Relaxed point defects in YInCu2O4 (P-3m1)

Each is one defect in a periodic cell, named by the atoms that it adds and removes. Nearby atoms may have rearranged, and its site needn't be the most stable one. Unless it was free, the lattice is the bulk crystal's, which may come from another functional.

O in place of one Y atom (Cu18In9O37Y8, charge -1, atomic moments summing to 2 μB), loosely relaxed in r2SCAN:
72
Lattice="10.2851 0 0 5.1425 8.9071 0 0 0 11.4199" pbc="T T T"
Y 8.645 2.924 0.041
Y 6.857 6.023 0.033
Y 10.315 5.958 0.064
O 14.138 8.169 0.534
O 12.052 4.926 1.045
O 10.286 7.978 1.044
O 3.467 2.004 1.074
O 6.868 1.961 1.094
O 5.134 4.97 1.094
O 8.585 4.957 1.075
O 10.345 2.253 1.188
O 7.117 7.826 1.186
O 13.054 7.547 1.396
Cu 12.056 4.947 2.849
Cu 10.302 7.965 2.848
Cu 3.482 2.016 2.874
Cu 6.844 1.979 2.89
Cu 10.36 2.149 2.93
Cu 5.141 4.937 2.891
Cu 8.591 4.962 2.868
Cu 7.029 7.891 2.928
Cu 13.43 7.75 3.105
O 3.473 2.003 4.704
O 6.874 2.003 4.716
O 10.328 2.002 4.736
O 5.175 4.948 4.717
O 8.596 4.961 4.694
O 12.041 4.957 4.688
O 6.897 7.939 4.735
O 10.313 7.946 4.686
O 13.758 7.941 4.84
In 0.054 0.029 5.713
In 3.467 0.02 5.696
In 6.871 0.022 5.721
In 1.753 2.992 5.698
In 5.176 2.987 5.705
In 8.603 3 5.685
In 3.457 5.937 5.724
In 6.902 5.947 5.69
In 10.316 5.954 5.671
O 8.606 1.032 6.64
O 5.198 6.937 6.641
O 1.759 1.014 6.66
O 5.171 1.01 6.7
O 3.462 3.972 6.7
O 6.897 3.978 6.723
O 10.316 3.993 6.684
O 8.62 6.936 6.682
O 12.001 6.928 6.675
Cu 8.414 1.209 8.42
Cu 5.247 6.69 8.422
Cu 5.169 1.04 8.528
Cu 1.85 1.072 8.47
Cu 3.48 3.96 8.53
Cu 10.288 4.034 8.515
Cu 8.64 6.892 8.513
Cu 11.943 6.892 8.493
Cu 6.91 3.972 8.569
O 8.289 1.264 10.141
O 5.239 6.551 10.143
O 1.906 1.104 10.216
O 5.159 1.02 10.326
O 3.465 3.967 10.328
O 10.297 4.008 10.316
O 8.62 6.918 10.314
O 11.967 6.91 10.284
O 6.911 3.986 10.377
Y 6.936 0.02 11.318
Y 3.486 6.006 11.324
Y 3.368 0.022 11.38
Y 1.706 2.914 11.376
Y 5.177 2.991 11.409

O in place of one Y atom (Cu18In9O37Y8, charge -3), loosely relaxed in r2SCAN:
72
Lattice="10.2851 0 0 5.1425 8.9071 0 0 0 11.4199" pbc="T T T"
Y 8.649 2.922 0.015
Y 6.855 6.026 0.004
Y 10.326 5.96 0.096
O 14.117 8.152 0.608
O 12.061 4.915 1.048
O 10.286 7.988 1.043
O 3.475 2.006 1.067
O 6.868 1.969 1.09
O 5.148 4.96 1.094
O 8.585 4.957 1.072
O 10.338 2.265 1.176
O 7.132 7.812 1.176
O 12.983 7.512 1.411
Cu 10.315 7.976 2.85
Cu 3.491 2.012 2.866
Cu 6.84 1.99 2.887
Cu 10.344 2.147 2.93
Cu 5.15 4.929 2.891
Cu 12.065 4.947 2.854
Cu 8.587 4.96 2.868
Cu 7.031 7.881 2.929
Cu 13.348 7.714 3.123
O 3.48 2.01 4.698
O 6.867 2.005 4.717
O 10.321 2.007 4.741
O 5.17 4.947 4.721
O 8.594 4.962 4.7
O 12.047 4.965 4.697
O 6.897 7.935 4.741
O 10.322 7.95 4.693
O 13.746 7.934 4.842
In 0.05 0.029 5.706
In 3.468 0.019 5.683
In 6.873 0.028 5.738
In 1.751 2.994 5.686
In 5.177 2.989 5.711
In 8.6 2.997 5.697
In 3.461 5.939 5.744
In 6.897 5.951 5.702
In 10.315 5.956 5.665
O 1.763 1.018 6.63
O 8.611 1.025 6.625
O 5.195 6.946 6.63
O 5.162 1.01 6.694
O 3.456 3.966 6.698
O 6.895 3.98 6.71
O 10.32 4 6.679
O 8.626 6.939 6.679
O 11.994 6.927 6.681
Cu 1.867 1.08 8.441
Cu 8.443 1.153 8.417
Cu 5.214 6.739 8.423
Cu 5.153 1.03 8.528
Cu 3.47 3.954 8.533
Cu 10.305 4.044 8.514
Cu 8.659 6.9 8.513
Cu 11.949 6.892 8.502
Cu 6.904 3.98 8.559
O 1.943 1.122 10.196
O 8.291 1.26 10.151
O 5.229 6.563 10.158
O 5.164 1.014 10.329
O 3.463 3.971 10.334
O 10.309 4.025 10.317
O 8.643 6.915 10.316
O 11.977 6.908 10.295
O 6.906 3.986 10.372
Y 6.953 0.029 11.312
Y 3.505 6.01 11.332
Y 3.369 0.019 11.381
Y 1.701 2.91 11.379
Y 5.183 2.992 11.38

O in place of one Y atom (Cu18In9O37Y8, charge -2, atomic moments summing to 1 μB), loosely relaxed in r2SCAN:
72
Lattice="10.2851 0 0 5.1425 8.9071 0 0 0 11.4199" pbc="T T T"
Y 8.646 2.926 0.027
Y 6.859 6.027 0.021
Y 10.32 5.961 0.085
O 14.122 8.156 0.583
O 12.056 4.914 1.044
O 10.283 7.987 1.043
O 3.469 2.005 1.068
O 6.87 1.967 1.094
O 5.142 4.967 1.095
O 8.584 4.956 1.073
O 10.341 2.26 1.181
O 7.124 7.82 1.181
O 13.005 7.52 1.407
Cu 12.062 4.943 2.85
Cu 10.311 7.974 2.848
Cu 3.488 2.017 2.867
Cu 6.847 1.983 2.891
Cu 10.346 2.146 2.928
Cu 5.146 4.935 2.892
Cu 8.587 4.958 2.869
Cu 7.024 7.884 2.929
Cu 13.373 7.725 3.119
O 3.478 2.008 4.698
O 6.873 2.003 4.72
O 10.323 2.005 4.737
O 5.173 4.95 4.72
O 8.596 4.961 4.698
O 12.043 4.96 4.691
O 6.896 7.936 4.738
O 10.319 7.949 4.689
O 13.751 7.937 4.843
In 0.052 0.028 5.705
In 3.47 0.02 5.685
In 6.871 0.024 5.732
In 1.754 2.994 5.69
In 5.176 2.989 5.707
In 8.601 3.001 5.693
In 3.457 5.937 5.733
In 6.901 5.949 5.694
In 10.316 5.955 5.667
O 1.761 1.016 6.636
O 8.611 1.028 6.635
O 5.197 6.942 6.637
O 5.166 1.012 6.699
O 3.46 3.969 6.7
O 6.895 3.98 6.719
O 10.319 3.995 6.681
O 8.622 6.94 6.678
O 11.998 6.926 6.68
Cu 1.859 1.071 8.445
Cu 8.446 1.173 8.423
Cu 5.234 6.724 8.424
Cu 5.157 1.039 8.53
Cu 3.474 3.955 8.532
Cu 10.301 4.039 8.514
Cu 8.649 6.904 8.511
Cu 11.945 6.891 8.499
Cu 6.9 3.981 8.565
O 8.302 1.257 10.149
O 1.924 1.112 10.197
O 5.234 6.563 10.151
O 5.163 1.02 10.328
O 3.466 3.969 10.331
O 10.302 4.018 10.316
O 8.632 6.916 10.313
O 11.972 6.91 10.291
O 6.907 3.986 10.373
Y 6.945 0.025 11.321
Y 3.495 6.008 11.332
Y 3.364 0.021 11.375
Y 1.704 2.909 11.368
Y 5.18 2.993 11.4

O in place of one Cu atom (Cu17In9O37Y9, charge -1), loosely relaxed in r2SCAN:
72
Lattice="10.2851 0 0 5.1425 8.9071 0 0 0 11.4199" pbc="T T T"
Y 5.144 2.935 0.107
Y 10.287 5.897 0.162
Y 5.145 8.888 0.211
O 5.143 4.965 1.039
O 6.948 7.796 1.047
O 13.626 7.796 1.049
O 3.401 1.926 1.074
O 6.887 1.93 1.074
O 10.283 2.115 1.109
O 8.5 4.899 1.064
O 12.073 4.901 1.065
O 10.285 7.93 1.087
O 10.299 1.012 2.132
Cu 3.468 1.952 2.889
Cu 6.814 1.959 2.89
Cu 5.142 4.988 2.862
Cu 8.477 5 2.88
Cu 12.093 5.003 2.881
Cu 6.928 7.855 2.869
Cu 13.642 7.85 2.871
Cu 10.285 7.958 2.901
O 3.434 2.001 4.713
O 6.847 2.002 4.714
O 5.14 4.985 4.697
O 8.558 4.994 4.705
O 12.008 4.995 4.707
O 6.871 7.946 4.697
O 13.696 7.945 4.699
O 10.284 7.958 4.726
O 10.283 2.052 4.833
In 10.284 0.091 5.633
In 3.424 0.032 5.723
In 6.858 0.032 5.723
In 5.141 2.997 5.688
In 8.606 2.987 5.699
In 11.961 2.987 5.699
In 6.853 5.981 5.703
In 10.284 5.973 5.694
In 13.714 5.981 5.705
O 1.752 0.991 6.747
O 5.142 1.026 6.723
O 8.533 0.99 6.747
O 3.42 3.983 6.688
O 6.864 3.984 6.686
O 5.142 6.997 6.688
O 8.574 6.958 6.713
O 11.995 6.958 6.714
O 10.285 4.07 6.758
Cu 5.144 1.015 8.547
Cu 3.451 3.922 8.509
Cu 6.832 3.92 8.507
Cu 8.633 6.914 8.536
Cu 11.937 6.913 8.537
Cu 5.145 7.022 8.517
Cu 1.714 0.939 8.566
Cu 8.571 0.938 8.567
Cu 10.288 4.055 8.576
O 3.474 3.885 10.324
O 6.811 3.885 10.322
O 8.648 6.866 10.347
O 11.927 6.868 10.348
O 5.145 6.967 10.334
O 1.678 0.935 10.384
O 8.61 0.933 10.384
O 5.145 0.995 10.36
O 10.289 3.962 10.394
Y 3.434 5.913 11.314
Y 6.855 5.912 11.316
Y 1.743 2.943 11.371
Y 8.545 2.944 11.363
Y 8.571 8.864 11.38
Y 12.002 8.865 11.385

O in place of one In atom (Cu18In8O37Y9, charge -1, atomic moments summing to 2 μB), loosely relaxed in r2SCAN:
72
Lattice="10.2851 0 0 5.1425 8.9071 0 0 0 11.4199" pbc="T T T"
Y 8.581 2.928 0.002
Y 12.001 8.875 0.008
Y 8.574 8.878 0.051
Y 3.417 5.9 0.175
Y 6.875 5.901 0.156
O 10.295 1.884 0.99
O 3.48 2.006 0.988
O 6.801 1.987 0.987
O 10.297 7.841 1.047
O 6.803 7.943 1.046
O 13.762 7.95 1.038
O 5.15 4.8 1.071
O 8.653 4.905 1.054
O 11.918 4.893 1.051
Cu 3.522 2.075 2.806
Cu 6.761 2.055 2.805
Cu 10.301 2.152 2.793
Cu 13.595 7.901 2.844
Cu 5.155 4.891 2.878
Cu 8.693 4.937 2.866
Cu 11.871 4.925 2.864
Cu 6.973 7.893 2.852
Cu 10.291 7.881 2.871
O 3.482 2.096 4.615
O 6.806 2.092 4.613
O 10.294 2.341 4.556
O 7.086 7.859 4.626
O 13.488 7.861 4.62
O 5.147 5.044 4.684
O 8.624 4.988 4.681
O 11.952 4.992 4.677
O 10.288 7.965 4.695
In 6.938 6.021 5.588
In 13.643 6.025 5.582
In 3.403 0.072 5.664
In 6.887 0.069 5.668
In 8.604 2.988 5.653
In 11.977 2.995 5.655
In 5.145 3.051 5.7
In 10.288 6.003 5.738
O 5.143 1.057 6.661
O 10.29 4.038 6.718
O 3.437 4.095 6.669
O 6.855 4.089 6.672
O 8.595 6.97 6.748
O 11.985 6.966 6.747
O 2.037 1.252 6.765
O 8.248 1.25 6.76
O 5.15 6.644 6.819
O 5.171 7.871 7.63
Cu 5.133 0.964 8.478
Cu 1.931 1.109 8.52
Cu 8.361 1.12 8.517
Cu 10.281 3.978 8.514
Cu 3.457 4.128 8.491
Cu 6.841 4.113 8.494
Cu 8.56 6.917 8.56
Cu 12.018 6.9 8.558
Cu 5.153 6.223 8.664
O 5.135 0.899 10.298
O 1.766 0.956 10.316
O 8.538 0.971 10.313
O 10.281 3.892 10.319
O 3.389 4.014 10.308
O 6.909 4.004 10.312
O 5.142 6.753 10.426
O 8.506 6.909 10.377
O 12.075 6.891 10.374
Y 5.145 2.943 11.206
Y 5.146 8.851 11.238
Y 10.285 5.908 11.272
Y 1.709 2.928 11.39

O in place of one In atom (Cu18In8O37Y9, charge -3), loosely relaxed in r2SCAN:
72
Lattice="10.2851 0 0 5.1425 8.9071 0 0 0 11.4199" pbc="T T T"
Y 13.683 5.999 0.105
Y 10.265 6.005 0.172
Y 10.268 0.1 0.255
O 3.394 2.029 0.95
O 6.852 2.051 0.973
O 10.269 2.175 1.03
O 8.503 4.957 1.049
O 6.94 7.982 1.008
O 10.253 8.061 1.041
O 11.993 4.929 1.081
O 5.152 4.975 1.052
O 13.609 8.002 1.102
Cu 3.46 1.997 2.776
Cu 6.824 2.041 2.796
Cu 10.27 2.284 2.847
Cu 7.19 7.878 2.789
Cu 5.141 4.925 2.863
Cu 8.597 4.908 2.863
Cu 11.962 4.889 2.894
Cu 13.478 7.853 2.896
Cu 10.288 7.99 2.872
O 7.32 7.745 4.538
O 3.484 1.982 4.582
O 6.836 2.001 4.603
O 10.28 2.253 4.625
O 5.132 4.943 4.667
O 8.635 4.917 4.675
O 11.975 4.896 4.704
O 13.44 7.722 4.662
O 10.352 7.903 4.693
In 6.957 5.96 5.605
In 1.692 2.862 5.698
In 8.6 2.92 5.699
In 5.146 2.974 5.66
In 10.319 5.925 5.705
In 13.662 5.907 5.65
In 8.598 8.903 5.697
In 12.056 8.9 5.712
O 5.51 7.155 6.531
O 6.881 3.984 6.633
O 5.174 1.005 6.657
O 3.383 3.85 6.664
O 2.041 1.102 6.789
O 8.259 1.17 6.816
O 10.294 3.978 6.756
O 8.69 6.887 6.758
O 11.971 6.878 6.791
O 4.792 5.984 7.225
Cu 5.173 1.055 8.469
Cu 3.399 3.966 8.489
Cu 6.858 4.008 8.456
Cu 10.281 4.083 8.549
Cu 1.839 1.077 8.557
Cu 8.436 1.1 8.586
Cu 8.683 6.868 8.558
Cu 11.959 6.869 8.601
Cu 4.854 6.59 8.881
O 5.151 1.075 10.284
O 6.817 4.047 10.284
O 3.429 4.072 10.323
O 1.6 1.008 10.364
O 8.64 1.001 10.392
O 10.263 4.119 10.359
O 8.607 6.923 10.37
O 11.958 6.929 10.425
O 5.094 7.099 10.567
Y 3.415 0.064 11.263
Y 6.845 0.061 11.334
Y 8.55 3.039 11.289
Y 11.982 3.038 11.274
Y 5.124 3.036 11.372
Y 6.841 6.003 11.395

O in place of one In atom (Cu18In8O37Y9, charge -2, atomic moments summing to 1 μB), loosely relaxed in r2SCAN:
72
Lattice="10.2851 0 0 5.1425 8.9071 0 0 0 11.4199" pbc="T T T"
Y 8.582 2.929 0.013
Y 12.001 8.878 0.016
Y 8.576 8.88 0.066
Y 3.416 5.898 0.189
Y 6.875 5.899 0.166
O 10.298 1.877 0.971
O 3.487 2.015 0.977
O 6.793 1.994 0.974
O 11.918 4.895 1.046
O 6.795 7.94 1.038
O 13.768 7.951 1.031
O 5.151 4.794 1.064
O 8.652 4.91 1.051
O 10.3 7.839 1.052
Cu 3.517 2.085 2.796
Cu 6.762 2.065 2.792
Cu 10.296 2.161 2.776
Cu 6.973 7.878 2.846
Cu 13.593 7.895 2.84
Cu 5.153 4.887 2.872
Cu 8.694 4.935 2.866
Cu 11.878 4.923 2.863
Cu 10.296 7.886 2.88
O 10.29 2.349 4.547
O 3.484 2.1 4.605
O 6.802 2.099 4.601
O 7.093 7.85 4.625
O 13.484 7.857 4.621
O 5.146 5.043 4.678
O 8.622 4.988 4.683
O 11.954 4.989 4.68
O 10.287 7.971 4.707
In 8.609 2.976 5.647
In 6.938 6.016 5.584
In 13.64 6.02 5.576
In 3.392 0.083 5.676
In 6.895 0.083 5.675
In 5.145 3.044 5.688
In 11.968 2.978 5.652
In 10.289 6.003 5.731
O 5.144 1.061 6.662
O 10.289 4.046 6.721
O 3.441 4.094 6.665
O 6.85 4.089 6.669
O 11.987 6.965 6.749
O 2.037 1.256 6.769
O 8.247 1.258 6.764
O 5.147 6.619 6.82
O 8.594 6.966 6.751
O 5.172 7.847 7.635
Cu 5.138 0.972 8.483
Cu 1.951 1.13 8.54
Cu 8.343 1.148 8.534
Cu 10.281 3.986 8.518
Cu 3.453 4.117 8.487
Cu 6.845 4.104 8.491
Cu 8.559 6.916 8.563
Cu 12.021 6.903 8.561
Cu 5.152 6.198 8.665
O 5.134 0.894 10.306
O 1.776 0.955 10.338
O 8.53 0.974 10.332
O 10.277 3.899 10.324
O 3.389 4.023 10.306
O 6.913 4.01 10.311
O 5.141 6.741 10.424
O 8.505 6.909 10.382
O 12.078 6.891 10.378
Y 5.145 2.944 11.19
Y 5.146 8.852 11.215
Y 10.287 5.91 11.281
Y 1.709 2.93 11.39

Y in place of one O atom (Cu18In9O35Y10, charge +3), loosely relaxed in r2SCAN:
72
Lattice="10.2851 0 0 5.1425 8.9071 0 0 0 11.4199" pbc="T T T"
Y 3.429 0.039 0.023
Y 6.851 0.038 0.021
Y 6.853 5.982 0.03
Y 13.713 5.982 0.031
Y 10.282 0.026 0.064
O 3.43 2.029 1.077
O 6.847 2.028 1.077
O 5.141 4.976 1.118
O 10.281 7.893 1.061
O 6.852 7.96 1.13
O 13.711 7.96 1.125
O 8.701 4.971 1.255
O 11.865 4.971 1.261
O 10.284 2.269 1.492
Y 10.284 4.203 2.759
Cu 3.45 1.954 2.89
Cu 6.826 1.955 2.891
Cu 5.144 5.001 2.925
Cu 7.707 5.438 2.944
Cu 12.869 5.423 2.945
Cu 6.863 7.845 2.929
Cu 13.712 7.837 2.922
Cu 10.279 7.866 2.883
Cu 10.29 1.411 3.311
O 8.769 4.762 4.463
O 11.8 4.754 4.466
O 3.456 1.903 4.711
O 6.828 1.903 4.712
O 5.146 4.898 4.742
O 6.916 7.798 4.734
O 10.286 7.819 4.712
O 13.661 7.797 4.729
In 5.145 8.869 5.646
In 1.756 2.872 5.699
In 5.143 2.894 5.741
In 8.532 2.869 5.698
In 8.59 8.83 5.739
In 11.982 8.829 5.738
In 3.464 5.897 5.8
In 6.828 5.898 5.799
In 10.286 5.857 5.764
O 1.702 0.935 6.712
O 5.144 0.919 6.735
O 8.584 0.931 6.712
O 10.286 3.809 6.653
O 3.394 3.926 6.693
O 6.897 3.926 6.692
O 8.577 6.801 6.706
O 11.999 6.8 6.705
O 5.146 6.937 6.754
Cu 10.285 3.828 8.507
Cu 3.35 3.987 8.538
Cu 6.937 3.99 8.537
Cu 8.527 6.859 8.533
Cu 12.042 6.858 8.532
Cu 1.638 1.001 8.555
Cu 5.14 0.964 8.557
Cu 8.647 0.999 8.554
Cu 5.147 6.992 8.59
O 10.283 3.944 10.344
O 8.519 6.965 10.349
O 12.047 6.963 10.349
O 1.662 1.033 10.397
O 5.14 1.012 10.369
O 8.619 1.033 10.397
O 3.389 4.026 10.369
O 6.892 4.025 10.368
O 5.141 6.99 10.425
Y 10.282 6.003 11.231
Y 1.731 2.996 11.404
Y 5.14 3.004 11.385
Y 8.549 2.996 11.406

Y in place of one O atom (Cu18In9O35Y10, charge +5), loosely relaxed in r2SCAN:
72
Lattice="10.2851 0 0 5.1425 8.9071 0 0 0 11.4199" pbc="T T T"
Y 6.823 0.053 0.075
Y 13.668 5.993 0.079
Y 6.851 5.993 0.182
O 3.368 2.051 1.106
O 6.841 2.053 1.123
O 10.233 7.899 1.058
O 13.749 8.005 1.114
O 5.088 4.975 1.153
O 6.758 8.102 1.198
O 8.693 4.949 1.299
O 11.838 5.006 1.27
O 10.32 2.385 1.414
Cu 1.105 1.116 2.323
Y 10.305 4.205 2.714
Cu 3.359 1.981 2.92
Cu 6.852 2.122 2.933
Cu 7.552 4.814 2.94
Cu 5.091 4.953 2.937
Cu 10.271 7.843 2.871
Cu 13.78 7.841 2.915
Cu 12.797 5.54 2.982
Cu 6.814 7.826 2.991
O 8.731 4.665 4.533
O 11.802 4.729 4.496
O 3.411 1.928 4.743
O 5.156 4.872 4.738
O 10.276 7.821 4.695
O 13.766 7.877 4.74
O 6.874 1.963 4.758
O 6.835 7.818 4.799
In 3.453 5.891 5.734
In 8.583 8.827 5.727
In 11.986 8.84 5.69
In 5.144 2.899 5.774
In 1.851 2.97 5.849
In 6.844 5.862 5.777
In 10.283 5.872 5.76
In 8.432 2.961 5.913
In 5.146 8.675 5.935
O 10.299 3.789 6.642
O 5.143 0.91 6.716
O 1.625 0.979 6.653
O 8.65 0.96 6.666
O 3.464 3.975 6.737
O 8.565 6.8 6.703
O 12.02 6.824 6.669
O 6.807 3.966 6.8
O 5.139 6.763 6.815
Cu 8.62 1.036 8.519
Cu 1.604 1.054 8.503
Cu 10.28 3.824 8.492
Cu 8.461 6.861 8.545
Cu 12.058 6.891 8.514
Cu 5.142 0.962 8.551
Cu 3.452 4.076 8.571
Cu 6.826 4.102 8.635
Cu 5.157 6.747 8.64
O 1.668 1.057 10.331
O 8.534 1.056 10.347
O 10.245 3.977 10.309
O 12.031 6.992 10.34
O 5.127 1.031 10.371
O 3.415 4.063 10.387
O 8.441 6.976 10.372
O 6.87 4.09 10.457
O 5.153 6.884 10.45
Y 10.252 6.032 11.196
Y 15.377 8.887 11.231
Y 12.002 3.04 11.3
Y 3.412 0.065 11.416
Y 5.13 3.015 11.409
Y 8.535 3.003 11.401

Y in place of one O atom (Cu18In9O35Y10, charge +4, atomic moments summing to 0.7 μB), loosely relaxed in r2SCAN:
72
Lattice="10.2851 0 0 5.1425 8.9071 0 0 0 11.4199" pbc="T T T"
Y 10.259 0.02 0.001
Y 3.41 0.051 0.002
Y 13.681 5.988 0.038
Y 6.826 0.048 0.056
Y 6.844 5.984 0.097
O 3.387 2.041 1.087
O 6.839 2.052 1.108
O 5.098 4.977 1.135
O 10.246 7.897 1.06
O 6.824 7.999 1.149
O 13.707 7.97 1.132
O 8.686 4.947 1.275
O 11.837 4.986 1.26
O 10.316 2.317 1.427
Y 10.289 4.188 2.743
Cu 0.89 1.321 2.838
Cu 3.348 1.931 2.898
Cu 6.845 2.085 2.922
Cu 5.097 4.972 2.93
Cu 7.574 4.982 2.935
Cu 10.285 7.85 2.876
Cu 13.749 7.828 2.928
Cu 6.837 7.893 2.947
Cu 12.798 5.534 2.962
O 8.734 4.703 4.503
O 11.788 4.774 4.469
O 3.455 1.893 4.716
O 6.87 1.945 4.745
O 5.145 4.882 4.737
O 10.29 7.822 4.704
O 13.75 7.858 4.743
O 6.865 7.825 4.756
In 1.775 2.901 5.71
In 8.596 8.825 5.739
In 11.998 8.837 5.71
In 5.139 2.893 5.763
In 8.477 2.934 5.845
In 3.457 5.89 5.767
In 6.838 5.875 5.768
In 10.289 5.871 5.765
In 5.163 8.753 5.838
O 1.677 0.95 6.694
O 5.158 0.91 6.727
O 8.633 0.95 6.697
O 10.295 3.818 6.652
O 3.397 3.93 6.688
O 8.564 6.799 6.695
O 12.019 6.819 6.686
O 6.835 3.953 6.753
O 5.151 6.828 6.797
Cu 1.61 1.034 8.537
Cu 8.654 1.009 8.549
Cu 10.288 3.83 8.499
Cu 3.383 4.017 8.531
Cu 8.475 6.862 8.53
Cu 12.05 6.883 8.522
Cu 5.149 0.961 8.555
Cu 6.857 4.053 8.59
Cu 5.156 6.875 8.628
O 10.256 3.966 10.323
O 8.473 6.969 10.35
O 12.026 6.985 10.343
O 1.649 1.043 10.37
O 5.13 1.023 10.371
O 8.578 1.035 10.385
O 3.401 4.047 10.357
O 6.868 4.051 10.412
O 5.137 6.966 10.45
Y 10.257 6.019 11.213
Y 12.006 3.022 11.336
Y 5.124 3.01 11.397
Y 8.535 3.001 11.391

Y in place of one Cu atom (Cu17In9O36Y10, charge +2), loosely relaxed in r2SCAN:
72
Lattice="10.2851 0 0 5.1425 8.9071 0 0 0 11.4199" pbc="T T T"
Y 6.821 0.01 0.033
Y 6.826 5.938 0.016
Y 3.404 0.001 0.059
Y 13.678 5.949 0.12
Y 8.563 2.964 0.195
O 11.907 4.925 1.045
O 10.373 1.846 1.101
O 3.338 2.016 1.101
O 6.766 1.987 1.115
O 5.139 4.927 1.108
O 8.579 5.022 1.097
O 10.256 7.872 1.068
O 13.773 8.004 1.073
O 6.697 8.094 1.246
Y 0.93 0.888 2.823
Cu 6.727 1.992 2.918
Cu 3.558 2.107 2.889
Cu 5.252 5.011 2.911
Cu 11.946 4.977 2.859
Cu 8.519 5.123 2.895
Cu 6.911 7.058 2.914
Cu 10.259 7.874 2.881
Cu 13.75 7.975 2.886
O 6.785 8.156 4.529
O 10.358 1.911 4.592
O 3.437 2.037 4.694
O 6.835 2.013 4.728
O 5.168 4.978 4.729
O 8.574 4.999 4.704
O 11.988 4.983 4.685
O 10.278 7.938 4.704
O 13.733 7.972 4.707
In 8.591 2.98 5.643
In 3.438 0.041 5.687
In 6.843 0.034 5.719
In 11.999 3.025 5.727
In 6.86 5.944 5.745
In 10.288 5.975 5.734
In 13.709 5.97 5.682
In 5.165 3.008 5.795
In 10.259 0.036 5.868
O 1.743 1.032 6.685
O 5.128 1.013 6.725
O 8.552 1.056 6.714
O 3.43 4.01 6.706
O 6.905 3.976 6.742
O 10.264 3.962 6.679
O 5.167 6.947 6.699
O 8.522 6.99 6.68
O 12.013 6.963 6.705
Cu 1.807 0.999 8.498
Cu 8.48 1.13 8.541
Cu 10.178 3.907 8.516
Cu 3.428 4.036 8.533
Cu 5.144 6.85 8.524
Cu 8.469 7.002 8.522
Cu 12.039 6.961 8.537
Cu 5.093 0.977 8.556
Cu 6.94 3.964 8.579
O 1.764 0.98 10.303
O 10.176 3.911 10.341
O 5.104 6.845 10.34
O 8.477 6.981 10.35
O 5.087 0.973 10.378
O 8.475 1.089 10.359
O 3.416 4.024 10.35
O 6.902 3.969 10.41
O 12.034 6.953 10.358
Y 10.23 0.002 11.099
Y 5.128 2.986 11.343
Y 11.968 2.995 11.28
Y 10.256 5.95 11.282

Cu in place of one O atom (Cu19In9O35Y9, charge +1), relaxed in r2SCAN:
72
Lattice="10.2851 0 0 5.1425 8.9071 0 0 0 11.4199" pbc="T T T"
Y 3.43 5.922 0.016
Y 6.848 5.923 0.016
Y 8.568 8.901 0.012
Y 11.996 8.901 0.014
Y 1.698 2.934 0.094
Y 8.582 2.935 0.099
O 10.283 1.858 1.15
O 3.441 1.957 1.106
O 6.836 1.957 1.108
O 5.138 4.933 1.099
O 8.583 4.959 1.112
O 11.979 4.957 1.112
O 6.807 7.935 1.051
O 10.281 7.886 1.079
O 13.757 7.934 1.052
Cu 10.272 1.088 2.931
Cu 3.442 1.982 2.916
Cu 6.848 1.982 2.918
Cu 5.142 4.949 2.911
Cu 8.624 4.981 2.917
Cu 11.946 4.985 2.917
Cu 10.285 7.918 2.895
Cu 6.788 8.012 2.861
Cu 13.782 8.009 2.86
Cu 10.287 3.261 3.657
O 3.457 2.025 4.738
O 6.837 2.023 4.74
O 5.147 4.985 4.735
O 8.598 5.023 4.734
O 11.982 5.031 4.735
O 6.918 7.925 4.674
O 10.287 7.95 4.723
O 13.656 7.922 4.674
In 10.287 0.029 5.564
In 3.437 0.043 5.716
In 6.851 0.042 5.719
In 1.768 3.029 5.739
In 6.851 5.991 5.738
In 13.727 5.991 5.741
In 5.147 3.014 5.753
In 8.521 3.028 5.751
In 10.286 6.008 5.792
O 1.653 1.047 6.643
O 8.635 1.042 6.648
O 5.144 1.025 6.731
O 3.431 4.017 6.739
O 6.859 4.02 6.743
O 10.29 3.959 6.721
O 5.146 7.018 6.673
O 8.556 6.983 6.734
O 12.019 6.982 6.736
Cu 1.67 1.047 8.486
Cu 8.613 1.045 8.489
Cu 5.144 6.956 8.5
Cu 5.141 0.994 8.553
Cu 10.286 3.882 8.56
Cu 3.397 3.974 8.571
Cu 6.887 3.977 8.575
Cu 8.538 6.955 8.556
Cu 12.027 6.956 8.557
O 1.744 1.02 10.309
O 8.535 1.021 10.312
O 5.14 6.865 10.313
O 5.141 0.973 10.364
O 3.391 3.937 10.387
O 6.891 3.936 10.391
O 10.282 3.898 10.385
O 8.551 6.921 10.365
O 12.014 6.921 10.366
Y 5.14 8.897 11.253
Y 5.139 2.956 11.41
Y 10.282 5.922 11.369
